Relaxed structures from a DFT study of an O vacancy holding one H in amorphous In2O3

They can include metastable forms and reference structures, such as a clean host or a free molecule. Learned potentials proposed many of the starting structures, and made any amorphous part.

A periodic cell (1 H, 72 In and 107 O atoms, charge +1), relaxed in r2SCAN:
180
Lattice="13.4645 0 0 0 13.4645 0 0 0 13.4645" pbc="T T T"
O 0.574 4.327 0.068
O 2.798 1.973 0.241
In 7.096 0.05 0.293
O 8.409 1.711 0.282
In 7.802 5.157 0.325
In 13.431 6.627 0.293
In 0.893 0.677 0.39
In 10.416 1.096 0.399
In 4.734 3.01 0.578
O 11.513 5.867 0.585
In 10.452 7.723 0.553
O 4.284 7.804 0.59
O 5.574 11.977 0.647
In 3.895 13.436 0.596
In 8.937 10.67 0.686
O 12.507 8.496 0.82
In 3.231 6.04 0.931
In 6.403 7.855 0.961
O 2.057 12.496 1.002
O 12.338 0.454 1.077
O 11.363 2.95 1.087
O 8.606 7.008 1.207
O 9.938 12.564 1.182
O 13.064 10.998 1.713
O 6.355 5.892 1.815
O 10.211 9.476 1.804
O 2.093 9.229 1.911
O 3.467 4.191 2.004
O 1.26 6.011 2.026
In 1.296 3.875 2.089
O 8.844 4.391 2.157
In 10.983 4.713 2.202
O 0.911 1.83 2.276
O 6.013 3.037 2.296
O 7.202 0.454 2.369
In 11.721 12.379 2.414
O 4.02 0.835 2.525
In 8.127 2.486 2.454
O 5.859 9.089 2.572
O 8.015 11.116 2.642
In 1.688 11.21 2.603
In 5.918 11.164 2.607
O 9.981 1.388 2.817
In 12.457 9.241 2.825
In 12.228 1.868 2.865
In 3.885 8.82 3.029
O 12.744 3.929 3.245
In 5.175 4.975 3.237
In 8.373 6.3 3.22
O 3.77 6.679 3.184
O 3.831 10.995 3.164
In 8.884 13.021 3.243
O 10.469 6.132 3.602
In 5.665 1.265 3.709
In 2.371 1.285 3.783
In 9.295 9.743 3.798
O 12.56 0.122 3.886
In 1.79 6.916 3.86
O 10.43 11.706 3.951
O 13.412 7.794 4.054
O 1.93 12.745 4.126
O 8.102 8.124 4.168
O 0.214 10.693 4.269
O 5.913 12.455 4.344
O 7.368 2.244 4.545
O 1.82 3.151 4.54
O 11.149 9.07 4.457
O 6.912 5.753 4.638
O 2.643 8.752 4.832
In 3.847 12.182 4.906
O 4.883 3.922 4.993
In 11.562 7.108 5.085
O 4.145 0.86 5.221
In 13.443 4.04 5.248
In 0.125 12.562 5.371
O 8.548 13.128 5.407
O 1.525 5.588 5.513
In 6.69 7.903 5.646
O 5.684 9.831 5.586
In 6.895 4.011 5.77
In 0.679 9.34 5.768
O 8.69 10.444 5.828
O 12.197 2.538 5.949
In 6.916 11.525 5.95
In 3.098 4.106 5.971
In 10.264 12.058 6.047
O 12.11 5.325 6.275
In 8.336 1.454 6.393
O 8.958 3.439 6.439
O 1.252 0.479 6.519
O 4.907 7.258 6.572
In 3.932 9.18 6.625
O 10.091 7.268 6.664
O 13.002 7.861 6.74
O 3.451 11.486 6.807
O 11.977 13.043 6.775
In 10.854 3.786 7.058
In 4.753 1.109 7.196
O 6.512 2.258 7.18
O 0.51 11.047 7.297
O 3.628 2.788 7.437
In 1.319 6.621 7.36
O 1.997 8.61 7.392
In 9.473 9.18 7.412
In 13.144 1.472 7.524
O 7.652 8.133 7.534
O 6.247 12.672 7.615
O 6.892 5.105 7.654
O 10.559 10.882 7.724
O 2.999 5.414 7.841
In 1.94 12.696 8.039
O 0.834 3.25 8.124
In 8.574 6.358 8.095
In 11.674 6.925 8.101
O 8.922 0.638 8.231
In 5.011 6.096 8.282
O 10.396 5.247 8.61
O 4.632 9.635 8.56
In 12.246 11.754 8.575
O 11.627 2.534 8.746
O 3.806 0.133 8.787
In 4.687 11.639 8.782
In 6.796 3.353 8.962
O 0.012 6.221 8.97
O 0.189 0.026 9.132
In 2.841 3.639 9.128
In 1.231 9.662 9.062
O 10.452 8.254 9.163
In 13.101 4.149 9.521
In 7.367 13.315 9.465
O 5.072 4.326 9.631
O 2.416 11.32 9.609
In 10.107 1.497 9.796
H 8.534 11.484 9.845
O 12.821 10.11 9.853
O 8.683 3.23 9.954
O 11.162 12.952 10.08
O 6.341 1.649 10.152
O 8.199 6.278 10.154
O 4.909 6.853 10.2
O 2.304 8.255 10.17
In 4.404 8.797 10.421
O 5.77 12.322 10.541
O 1.486 4.651 10.618
O 3.155 2.385 10.71
In 9.777 5.007 10.716
O 6.466 9.363 10.783
In 4.525 0.845 10.886
In 1.141 6.74 10.893
In 11.437 8.796 10.913
In 12.822 0.444 11.053
O 8.667 0.559 11.087
O 11.806 4.523 11.056
In 9.625 12.02 11.212
In 7.818 7.955 11.428
In 5.342 5.307 11.536
O 12.81 7.397 11.688
In 2.145 11.581 11.686
O 11.133 1.642 11.871
In 7.864 2.525 11.852
O 9.835 7.926 12.03
O 3.965 10.124 12.061
O 3.325 13.136 12.056
O 0.347 1.964 12.155
In 2.082 3.334 12.236
O 10.891 10.595 12.245
In 6.086 10.832 12.229
O 0.215 12.511 12.318
O 1.143 9.934 12.402
O 9.163 4.207 12.52
O 6.681 6.617 12.597
In 12.237 3.429 12.736
O 6.395 3.809 12.707
O 8.013 11.926 12.688
O 3.786 4.66 12.812
O 1.881 6.977 12.925
O 5.464 1.168 13.044
In 12.826 10.618 13.129
In 2.674 8.937 13.353
O 7.38 9.41 13.374

A periodic cell (1 H, 72 In and 107 O atoms, charge +1), relaxed in HSE06:
180
Lattice="13.4645 0 0 0 13.4645 0 0 0 13.4645" pbc="T T T"
O 0.561 4.306 0.043
O 2.803 1.978 0.228
In 7.081 0.058 0.306
O 8.399 1.703 0.275
In 7.803 5.167 0.321
In 13.399 6.661 0.288
In 0.885 0.674 0.383
In 10.399 1.099 0.412
O 4.289 7.728 0.457
In 4.731 3.022 0.573
O 11.498 5.934 0.631
In 10.427 7.769 0.557
In 3.894 13.456 0.592
In 8.861 10.69 0.733
O 5.566 11.996 0.667
O 12.495 8.535 0.825
In 3.199 6.036 0.913
In 6.361 7.847 0.945
O 2.062 12.537 1.034
O 12.327 0.457 1.075
O 11.358 2.963 1.065
O 8.603 7.006 1.202
O 9.924 12.569 1.2
O 13.065 11.014 1.736
O 6.357 5.904 1.823
O 10.164 9.504 1.786
O 2.142 9.266 1.901
In 1.272 3.88 2.041
O 3.449 4.204 1.992
O 1.235 5.999 2.017
O 8.834 4.388 2.138
In 10.967 4.718 2.187
O 0.908 1.847 2.252
O 5.996 3.044 2.295
O 7.209 0.47 2.377
In 11.702 12.382 2.411
O 4.028 0.847 2.524
In 8.113 2.497 2.458
O 5.778 9.104 2.521
In 1.7 11.234 2.61
In 5.887 11.164 2.615
O 7.984 11.133 2.679
O 9.969 1.399 2.802
In 12.224 1.864 2.832
In 12.49 9.247 2.83
O 3.742 6.698 3.146
In 3.855 8.84 3.1
O 12.727 3.908 3.23
In 5.162 4.989 3.222
In 8.372 6.313 3.212
O 3.812 11.006 3.224
In 8.882 13.032 3.252
O 10.448 6.09 3.623
In 2.376 1.302 3.739
In 5.67 1.257 3.705
In 9.293 9.747 3.8
O 12.55 0.129 3.866
In 1.777 6.886 3.857
O 13.418 7.785 4.031
O 10.421 11.712 3.952
O 8.075 8.143 4.144
O 1.928 12.784 4.125
O 0.255 10.694 4.293
O 11.146 9.045 4.402
O 5.901 12.442 4.356
O 7.346 2.254 4.547
O 1.816 3.124 4.561
O 6.944 5.759 4.644
O 2.64 8.707 4.871
In 3.834 12.216 4.929
O 4.882 4.002 5.004
In 11.567 7.098 5.062
O 4.164 0.876 5.222
In 13.434 4.027 5.218
In 0.121 12.584 5.354
O 8.559 13.141 5.409
O 1.524 5.566 5.51
O 5.694 9.805 5.61
In 6.716 7.897 5.662
In 6.904 4.023 5.767
In 0.704 9.344 5.793
O 8.694 10.447 5.83
In 6.914 11.508 5.946
O 12.233 2.539 5.986
In 3.094 4.089 5.965
In 10.258 12.059 6.045
O 12.104 5.308 6.238
In 8.315 1.451 6.4
O 8.971 3.413 6.426
O 1.237 0.449 6.55
O 4.947 7.265 6.616
O 10.124 7.284 6.656
O 13.032 7.837 6.711
In 3.952 9.165 6.656
O 3.458 11.48 6.807
O 11.983 13.014 6.758
In 10.86 3.774 7.045
In 4.741 1.122 7.198
O 6.5 2.261 7.18
In 1.331 6.613 7.349
O 0.525 11.023 7.309
O 3.623 2.794 7.439
O 2.014 8.593 7.416
In 9.503 9.178 7.413
O 7.7 8.123 7.525
In 13.15 1.46 7.552
O 6.264 12.644 7.616
O 6.918 5.096 7.665
O 10.559 10.886 7.714
O 2.999 5.401 7.835
In 1.934 12.669 8.043
In 8.597 6.354 8.095
In 11.694 6.92 8.078
O 8.892 0.643 8.238
O 0.835 3.203 8.199
In 5.014 6.069 8.289
O 10.408 5.241 8.586
O 4.612 9.651 8.588
In 12.253 11.734 8.564
O 11.608 2.523 8.743
O 3.811 0.124 8.772
In 4.702 11.647 8.774
O 0.017 6.204 8.947
In 6.79 3.337 8.962
O 0.177 0.001 9.137
In 2.824 3.632 9.124
O 10.509 8.257 9.147
In 1.254 9.656 9.073
In 13.1 4.153 9.532
In 7.366 13.311 9.478
O 5.094 4.329 9.639
O 2.409 11.324 9.619
In 10.104 1.472 9.784
O 12.843 10.099 9.828
H 8.546 11.467 9.881
O 8.668 3.211 9.953
O 11.158 12.949 10.067
O 6.332 1.637 10.152
O 8.279 6.307 10.152
O 4.915 6.845 10.194
O 2.305 8.255 10.203
In 4.42 8.785 10.431
O 5.777 12.312 10.534
O 1.484 4.662 10.624
O 3.165 2.392 10.702
In 9.78 4.958 10.688
O 6.476 9.345 10.808
In 4.521 0.845 10.883
In 1.134 6.743 10.901
In 11.45 8.819 10.905
In 12.815 0.407 11.054
O 8.671 0.558 11.082
O 11.797 4.48 11.057
In 9.637 12.021 11.226
In 7.834 7.949 11.428
In 5.334 5.313 11.546
O 12.803 7.4 11.675
In 2.163 11.579 11.684
O 11.141 1.602 11.886
In 7.861 2.529 11.857
O 0.357 1.935 12.139
O 9.822 8.053 12.053
O 3.98 10.116 12.057
O 3.351 13.121 12.057
In 2.085 3.325 12.223
O 10.975 10.637 12.19
In 6.085 10.829 12.231
O 0.241 12.516 12.327
O 1.172 9.962 12.448
O 9.136 4.215 12.497
O 6.704 6.608 12.582
In 12.257 3.369 12.714
O 6.391 3.814 12.709
O 8.008 11.937 12.706
O 3.779 4.654 12.804
O 1.838 6.987 12.941
O 5.462 1.176 13.054
In 12.847 10.629 13.15
In 2.696 8.929 13.352
O 7.324 9.435 13.417

A periodic cell (72 In and 108 O atoms), relaxed in r2SCAN:
180
Lattice="13.4645 0 0 0 13.4645 0 0 0 13.4645" pbc="T T T"
O 0.564 4.327 0.054
O 8.417 1.686 0.223
O 2.803 1.99 0.217
In 7.101 0.033 0.259
In 7.723 5.136 0.319
In 13.424 6.617 0.303
In 0.906 0.676 0.371
In 10.418 1.064 0.374
In 4.735 3.033 0.543
O 11.482 5.874 0.598
In 10.395 7.696 0.634
O 4.245 7.902 0.645
O 5.578 11.972 0.631
In 3.899 13.447 0.571
In 8.9 10.65 0.713
O 12.479 8.48 0.837
In 3.311 6.05 0.939
In 6.371 7.838 0.952
O 2.063 12.488 0.988
O 12.338 0.421 1.064
O 11.357 2.925 1.056
O 9.929 12.538 1.198
O 8.486 6.991 1.293
O 6.013 5.79 1.513
O 13.056 10.994 1.72
O 10.143 9.444 1.84
O 2.05 9.24 1.924
O 3.455 4.171 1.988
O 1.26 6.011 2.018
In 1.31 3.874 2.064
O 8.829 4.4 2.133
In 10.973 4.679 2.182
O 7.22 0.455 2.33
O 0.915 1.82 2.255
O 6.015 3.006 2.262
In 8.13 2.486 2.433
In 11.71 12.361 2.431
O 4.011 0.823 2.51
O 5.882 9.064 2.61
In 5.914 11.147 2.59
In 1.688 11.222 2.61
O 8.008 11.105 2.695
O 9.984 1.386 2.789
In 12.235 1.853 2.833
In 12.48 9.212 2.822
In 3.882 8.809 2.994
O 12.739 3.909 3.206
In 5.193 4.95 3.213
O 3.759 6.671 3.18
O 3.837 10.99 3.153
In 8.883 13.025 3.234
In 8.469 6.326 3.308
O 10.531 6.144 3.578
In 5.668 1.263 3.68
In 2.379 1.29 3.778
In 1.789 6.922 3.848
O 12.544 0.119 3.883
In 9.294 9.758 3.896
O 10.414 11.691 3.974
O 13.433 7.815 4.104
O 1.932 12.751 4.128
O 8.116 8.124 4.302
O 0.202 10.715 4.269
O 5.904 12.507 4.285
O 6.923 5.598 4.414
O 11.155 9.048 4.417
O 7.378 2.238 4.52
O 1.815 3.158 4.512
O 2.657 8.778 4.824
In 3.857 12.184 4.899
O 4.874 3.935 5
O 4.148 0.872 5.212
In 13.436 4.035 5.209
In 11.523 7.13 5.153
In 0.119 12.58 5.381
O 8.579 13.163 5.388
O 1.525 5.594 5.497
O 5.642 9.999 5.632
In 6.907 4.036 5.746
In 0.661 9.351 5.758
O 12.16 2.571 5.939
In 6.805 8.244 5.852
In 6.918 11.685 5.928
In 3.086 4.122 5.953
O 8.598 10.487 6.003
In 10.274 12.038 6.066
O 12.173 5.347 6.232
In 8.383 1.51 6.358
O 8.986 3.497 6.407
O 1.233 0.529 6.501
O 5.031 7.359 6.577
In 3.896 9.202 6.614
O 10.04 7.181 6.7
O 12.959 7.912 6.761
O 3.422 11.521 6.803
O 11.969 13.086 6.777
O 6.528 2.308 7.143
In 10.867 3.892 7.059
In 4.766 1.149 7.191
In 1.237 6.604 7.342
O 0.536 11.082 7.284
O 3.573 2.787 7.42
O 1.972 8.591 7.377
In 13.116 1.516 7.509
O 10.828 10.704 7.525
O 6.943 5.17 7.615
O 6.182 12.765 7.585
O 3 5.457 7.81
O 7.642 8.303 7.779
In 1.936 12.746 8.023
O 0.788 3.338 8.097
In 8.615 6.465 8.079
In 9.108 9.747 8.132
O 8.941 0.649 8.164
In 5.034 6.117 8.242
In 11.588 7.157 8.158
O 4.592 9.657 8.553
In 12.273 11.756 8.559
O 11.614 2.56 8.739
O 10.522 5.308 8.679
O 3.79 0.171 8.78
In 4.653 11.665 8.768
In 6.836 3.368 8.931
O 13.419 6.33 8.987
In 1.23 9.675 9.04
O 0.198 0.068 9.114
In 2.805 3.677 9.1
O 10.332 8.373 9.312
In 7.416 13.189 9.399
In 13.02 4.25 9.477
O 8.555 11.292 9.527
O 5.108 4.338 9.569
O 2.398 11.348 9.59
In 10.109 1.464 9.746
O 12.819 10.083 9.845
O 8.714 3.216 9.929
O 6.39 1.63 10.116
O 8.22 6.279 10.127
O 11.188 12.926 10.053
O 4.83 6.838 10.171
O 2.284 8.294 10.19
In 4.381 8.796 10.411
O 5.735 12.321 10.529
O 1.452 4.673 10.589
O 3.192 2.439 10.687
In 9.775 4.993 10.715
O 6.427 9.314 10.796
In 4.55 0.863 10.856
In 1.145 6.759 10.898
O 8.692 0.482 11.023
In 12.828 0.453 11.027
In 11.451 8.803 11.018
O 11.801 4.529 11.091
In 9.64 11.973 11.174
In 7.833 7.95 11.408
In 5.336 5.303 11.492
O 12.812 7.38 11.72
In 2.168 11.587 11.669
In 7.845 2.49 11.797
O 11.138 1.619 11.852
O 3.3 13.184 12.031
O 0.363 1.958 12.143
O 9.811 7.939 12.115
O 3.939 10.14 12.051
In 2.082 3.354 12.209
In 6.083 10.828 12.194
O 10.914 10.598 12.256
O 0.227 12.531 12.302
O 1.121 9.958 12.391
O 9.101 4.211 12.506
O 6.681 6.623 12.542
O 6.365 3.777 12.638
In 12.254 3.396 12.717
O 8.03 11.896 12.662
O 3.773 4.682 12.78
O 1.89 6.978 12.935
O 5.471 1.16 13.021
In 12.834 10.681 13.136
In 2.627 8.952 13.354
O 7.34 9.416 13.392

A periodic cell (1 H, 72 In and 107 O atoms, net moment 1 μB), relaxed in r2SCAN:
180
Lattice="13.4645 0 0 0 13.4645 0 0 0 13.4645" pbc="T T T"
O 0.591 4.339 0.083
O 2.794 1.964 0.245
In 7.105 0.044 0.271
O 8.412 1.717 0.265
In 7.771 5.151 0.339
In 13.436 6.62 0.338
In 0.904 0.682 0.396
In 10.422 1.105 0.405
In 4.739 3.001 0.563
O 11.517 5.839 0.588
In 10.476 7.697 0.592
In 9.005 10.66 0.645
O 5.58 11.962 0.631
In 3.91 13.434 0.56
O 4.251 7.85 0.703
O 12.515 8.467 0.883
In 3.219 6.042 0.959
In 6.393 7.878 0.99
O 2.068 12.494 0.979
O 12.359 0.474 1.094
O 11.383 2.954 1.094
O 8.591 7.025 1.198
O 9.982 12.572 1.195
O 13.072 10.987 1.708
O 6.362 5.913 1.844
O 10.211 9.453 1.82
O 2.048 9.225 1.927
O 3.469 4.176 2.002
In 1.296 3.881 2.114
O 1.256 6.014 2.061
O 8.838 4.399 2.174
In 10.977 4.695 2.212
O 0.915 1.842 2.28
O 6.023 3.056 2.285
O 7.226 0.458 2.352
In 11.773 12.394 2.425
O 4.041 0.84 2.491
In 8.127 2.487 2.475
O 5.891 9.067 2.65
O 8.036 11.109 2.592
In 1.694 11.22 2.588
In 5.937 11.154 2.583
O 9.998 1.412 2.799
In 12.242 1.864 2.887
In 12.475 9.253 2.867
In 3.874 8.798 2.987
O 3.846 10.975 3.118
In 5.179 4.959 3.236
In 8.376 6.319 3.219
O 3.766 6.651 3.197
In 8.921 13.02 3.195
O 12.729 3.929 3.28
O 10.482 6.176 3.555
In 5.677 1.251 3.691
In 2.409 1.32 3.759
In 9.31 9.775 3.794
O 12.579 0.124 3.929
In 1.797 6.906 3.904
O 10.471 11.7 3.924
O 13.41 7.785 4.093
O 1.927 12.786 4.057
O 8.157 8.132 4.218
O 0.234 10.693 4.264
O 5.92 12.45 4.299
O 1.829 3.185 4.521
O 11.149 9.069 4.506
O 7.329 2.248 4.561
O 6.942 5.787 4.659
O 2.651 8.722 4.803
In 3.846 12.21 4.845
O 4.898 3.99 5.017
In 11.557 7.09 5.084
O 4.141 0.882 5.188
In 13.441 4.039 5.284
O 8.628 13.175 5.333
In 0.208 12.554 5.405
O 1.497 5.591 5.563
In 6.692 7.928 5.623
O 5.792 9.883 5.733
In 6.929 4.056 5.805
In 0.679 9.333 5.773
O 8.745 10.497 5.795
In 6.977 11.647 5.947
O 12.273 2.515 6.019
In 3.108 4.136 5.974
In 10.334 12.146 6.009
O 12.033 5.299 6.277
In 8.14 1.371 6.472
O 8.94 3.347 6.462
O 1.366 0.358 6.612
O 10.011 7.247 6.647
O 4.936 7.324 6.576
In 3.899 9.268 6.593
O 3.234 11.324 6.557
O 12.97 7.85 6.779
O 12.043 13.09 6.777
In 10.826 3.692 7.083
In 4.756 1.115 7.195
O 6.441 2.456 7.209
In 9.654 9.222 7.284
O 0.434 10.966 7.298
O 6.477 13.176 7.321
O 3.607 2.801 7.41
In 1.331 6.625 7.423
O 1.988 8.6 7.374
In 13.27 1.42 7.567
O 7.676 8.353 7.642
O 6.928 5.254 7.687
O 10.625 10.946 7.676
O 3.013 5.433 7.87
In 11.658 6.832 8.08
In 2.215 12.522 8.069
O 0.872 3.231 8.152
In 8.596 6.473 8.184
O 8.951 0.628 8.259
In 4.986 6.192 8.315
O 4.674 9.557 8.53
O 10.354 5.217 8.621
In 12.283 11.817 8.585
In 6.656 10.002 8.661
O 3.827 0.192 8.775
O 11.657 2.508 8.782
In 6.801 3.463 8.99
O 13.446 6.16 8.98
In 1.039 9.608 9.009
In 2.87 3.609 9.133
O 10.43 8.2 9.117
O 0.233 13.458 9.179
In 7.269 13.406 9.402
In 13.097 4.086 9.537
O 5.07 4.437 9.638
O 2.247 11.153 9.654
In 10.103 1.485 9.818
O 12.693 10.114 9.893
H 8.704 11.125 9.901
O 8.682 3.236 9.978
O 2.134 8.168 10.073
O 11.161 12.958 10.102
O 6.326 1.741 10.167
O 8.198 6.313 10.22
O 4.878 6.993 10.242
In 4.102 8.893 10.362
O 1.475 4.619 10.633
In 4.505 0.714 10.745
O 3.242 2.407 10.742
In 9.772 4.982 10.738
O 6.566 9.396 10.66
O 5.94 12.4 10.668
In 1.055 6.676 10.934
In 11.379 8.78 10.906
O 8.645 0.526 11.061
In 12.825 0.454 11.053
O 11.813 4.534 11.073
In 9.605 12.006 11.186
In 5.292 5.375 11.544
In 7.822 7.96 11.531
O 12.764 7.403 11.731
In 2.085 11.6 11.655
In 7.794 2.506 11.842
O 11.139 1.655 11.886
O 3.325 13.105 12.036
O 9.838 7.931 12.075
O 3.984 10.079 12.078
O 0.356 1.972 12.159
In 2.104 3.318 12.237
In 6.084 10.889 12.177
O 10.849 10.586 12.328
O 0.185 12.515 12.339
O 1.133 9.934 12.416
O 9.126 4.213 12.535
O 6.628 6.644 12.634
In 12.255 3.438 12.749
O 6.364 3.847 12.702
O 8.057 11.915 12.721
O 3.767 4.696 12.828
O 1.879 6.99 12.938
O 5.479 1.177 13.071
In 12.806 10.614 13.126
O 7.341 9.401 13.302
In 2.647 8.952 13.388

A periodic cell (1 H, 72 In and 107 O atoms, net moment 1 μB), relaxed in HSE06:
180
Lattice="13.4645 0 0 0 13.4645 0 0 0 13.4645" pbc="T T T"
O 0.58 4.328 0.064
O 2.796 1.97 0.229
In 7.094 0.05 0.282
O 8.404 1.711 0.258
In 7.772 5.16 0.34
In 13.41 6.647 0.335
In 0.898 0.689 0.391
In 10.408 1.113 0.417
In 4.736 3.008 0.563
O 11.505 5.897 0.636
In 10.458 7.737 0.599
O 4.24 7.804 0.645
O 5.577 11.973 0.64
In 3.911 13.452 0.552
In 8.931 10.677 0.683
In 3.188 6.037 0.941
O 12.507 8.495 0.895
In 6.36 7.869 0.98
O 2.073 12.537 1.004
O 12.35 0.479 1.091
O 11.38 2.968 1.076
O 8.589 7.018 1.198
O 9.97 12.581 1.209
O 13.072 11.006 1.725
O 10.158 9.478 1.794
O 6.367 5.923 1.86
O 2.077 9.262 1.912
O 3.45 4.188 1.99
In 1.275 3.886 2.071
O 1.238 6.007 2.055
O 8.828 4.394 2.16
In 10.961 4.698 2.205
O 0.915 1.859 2.262
O 6.005 3.064 2.29
O 7.232 0.471 2.359
In 11.754 12.398 2.419
O 4.045 0.849 2.49
In 8.112 2.496 2.481
O 5.833 9.084 2.605
O 8.011 11.126 2.622
In 1.708 11.246 2.588
In 5.913 11.157 2.583
O 9.987 1.422 2.787
In 12.24 1.859 2.857
In 12.528 9.255 2.871
In 3.847 8.806 3.011
In 5.162 4.966 3.221
In 8.374 6.328 3.218
O 3.745 6.661 3.172
O 3.832 10.982 3.154
In 8.92 13.031 3.203
O 12.716 3.908 3.268
O 10.459 6.127 3.594
In 5.68 1.239 3.687
In 2.412 1.328 3.726
In 9.313 9.777 3.794
O 12.577 0.129 3.904
In 1.795 6.877 3.908
O 10.463 11.707 3.924
O 13.428 7.777 4.087
O 1.928 12.81 4.06
O 8.127 8.154 4.191
O 0.272 10.687 4.277
O 5.911 12.434 4.306
O 11.155 9.042 4.433
O 1.825 3.153 4.544
O 7.311 2.251 4.559
O 6.986 5.794 4.685
O 2.659 8.687 4.826
In 3.838 12.227 4.855
O 4.899 4.067 5.029
In 11.558 7.088 5.072
O 4.155 0.885 5.186
In 13.431 4.029 5.257
O 8.639 13.182 5.338
In 0.2 12.563 5.387
O 1.5 5.562 5.559
In 6.72 7.926 5.646
In 6.941 4.06 5.803
In 0.706 9.328 5.785
O 5.817 9.87 5.785
O 8.754 10.495 5.801
In 6.983 11.644 5.946
In 3.106 4.104 5.97
In 10.33 12.136 6.005
O 12.301 2.524 6.055
O 12.03 5.289 6.25
O 8.956 3.327 6.444
In 8.14 1.371 6.473
O 3.248 11.309 6.549
O 1.344 0.325 6.632
O 4.976 7.334 6.62
In 3.917 9.257 6.616
O 10.032 7.276 6.654
O 12.992 7.828 6.754
O 12.045 13.064 6.754
In 10.831 3.692 7.075
In 4.772 1.113 7.189
O 6.448 2.458 7.201
In 9.654 9.232 7.323
O 0.445 10.941 7.297
O 6.482 13.166 7.319
O 3.623 2.796 7.413
In 1.335 6.608 7.407
O 2.002 8.575 7.391
In 13.268 1.408 7.584
O 6.95 5.239 7.705
O 7.7 8.34 7.654
O 10.627 10.952 7.671
O 3.012 5.413 7.864
In 2.227 12.504 8.048
In 11.67 6.839 8.066
O 0.871 3.184 8.215
In 8.611 6.465 8.186
O 8.926 0.642 8.268
In 4.989 6.154 8.315
O 10.364 5.222 8.604
O 4.66 9.566 8.559
In 12.292 11.806 8.575
In 6.644 9.967 8.665
O 3.828 0.186 8.751
O 11.635 2.515 8.783
In 6.794 3.438 8.99
O 13.448 6.145 8.959
In 1.058 9.608 9.007
In 2.853 3.59 9.124
O 10.482 8.211 9.117
O 0.198 13.456 9.181
In 7.272 13.401 9.412
In 13.092 4.087 9.543
O 5.091 4.428 9.648
O 2.217 11.181 9.65
In 10.099 1.47 9.811
O 12.713 10.105 9.862
H 8.71 11.142 9.928
O 8.665 3.228 9.98
O 2.126 8.181 10.11
O 11.154 12.959 10.095
O 6.317 1.725 10.166
O 8.274 6.349 10.226
O 4.877 6.968 10.232
In 4.111 8.854 10.371
O 1.469 4.627 10.637
In 4.493 0.701 10.716
O 3.235 2.398 10.726
In 9.773 4.949 10.719
O 6.588 9.387 10.665
O 5.95 12.401 10.674
In 1.045 6.676 10.934
In 11.396 8.807 10.909
In 12.813 0.434 11.055
O 8.651 0.531 11.059
O 11.803 4.499 11.075
In 9.618 12.012 11.201
In 7.837 7.965 11.546
In 5.292 5.368 11.551
In 2.091 11.607 11.644
O 12.759 7.403 11.723
In 7.794 2.512 11.849
O 11.145 1.628 11.902
O 3.358 13.081 12.031
O 0.362 1.955 12.148
O 9.833 8.041 12.101
O 3.997 10.054 12.064
In 2.107 3.311 12.22
In 6.079 10.889 12.168
O 10.925 10.625 12.279
O 0.209 12.531 12.342
O 9.099 4.224 12.517
O 1.154 9.972 12.455
O 6.64 6.639 12.624
In 12.271 3.393 12.733
O 6.362 3.851 12.709
O 8.056 11.925 12.736
O 3.762 4.693 12.819
O 1.844 6.998 12.946
O 5.479 1.186 13.104
In 12.824 10.642 13.144
O 7.298 9.411 13.317
In 2.657 8.947 13.38
